Relaxed structures from a DFT study of the reaction CHC* → CH* + C* on Rh(111) precovered with 4.0 I per nm²

They can include metastable forms and reference structures, such as a clean host or a free molecule. Learned potentials proposed many of the starting structures, and made any amorphous part.

A slab (I4Rh64), relaxed in rev-vdW-DF2 with the first 32 atoms held:
68
Lattice="10.7803 0 0 -5.3901 9.336 0 0 0 22.5" pbc="T T F"
Rh 0 1.556 6
Rh 2.695 1.556 6
Rh 5.39 1.556 6
Rh 8.085 1.556 6
Rh -1.347 3.89 6
Rh 1.347 3.89 6
Rh 4.043 3.89 6
Rh 6.738 3.89 6
Rh -2.695 6.224 6
Rh 0 6.224 6
Rh 2.695 6.224 6
Rh 5.39 6.224 6
Rh -4.043 8.558 6
Rh -1.348 8.558 6
Rh 1.348 8.558 6
Rh 4.043 8.558 6
Rh 1.347 0.778 8.2
Rh 4.043 0.778 8.2
Rh 6.738 0.778 8.2
Rh 9.433 0.778 8.2
Rh 0 3.112 8.2
Rh 2.695 3.112 8.2
Rh 5.39 3.112 8.2
Rh 8.085 3.112 8.2
Rh -1.347 5.446 8.2
Rh 1.347 5.446 8.2
Rh 4.043 5.446 8.2
Rh 6.738 5.446 8.2
Rh -2.695 7.78 8.2
Rh 0 7.78 8.2
Rh 2.695 7.78 8.2
Rh 5.39 7.78 8.2
Rh 2.693 0.005 10.365
Rh 5.387 0.001 10.363
Rh 8.081 0.003 10.365
Rh 10.773 0.006 10.362
Rh -1.351 2.339 10.378
Rh 1.347 2.333 10.401
Rh 4.04 2.341 10.383
Rh 6.735 2.325 10.39
Rh -0.004 4.668 10.364
Rh 2.689 4.666 10.375
Rh 5.384 4.667 10.361
Rh 8.086 4.663 10.361
Rh -1.339 7.01 10.38
Rh 1.35 6.999 10.385
Rh 4.037 7.006 10.378
Rh 6.734 7 10.37
Rh 0.027 1.554 12.55
Rh 6.75 3.893 12.521
Rh -2.714 6.235 12.51
Rh -4.037 8.541 12.519
Rh 4.042 8.539 12.542
Rh 1.34 8.553 12.526
Rh 2.665 1.571 12.56
Rh 5.419 1.575 12.559
Rh 8.044 1.582 12.563
Rh -1.382 3.909 12.563
Rh 1.343 3.883 12.573
Rh 4.048 3.874 12.55
Rh 5.44 6.239 12.552
Rh -0.008 6.253 12.565
Rh 2.674 6.255 12.551
Rh -1.354 8.524 12.555
I 9.404 0.736 14.713
I 4.034 0.757 14.715
I -0.044 4.711 14.741
I 4.106 5.459 14.711
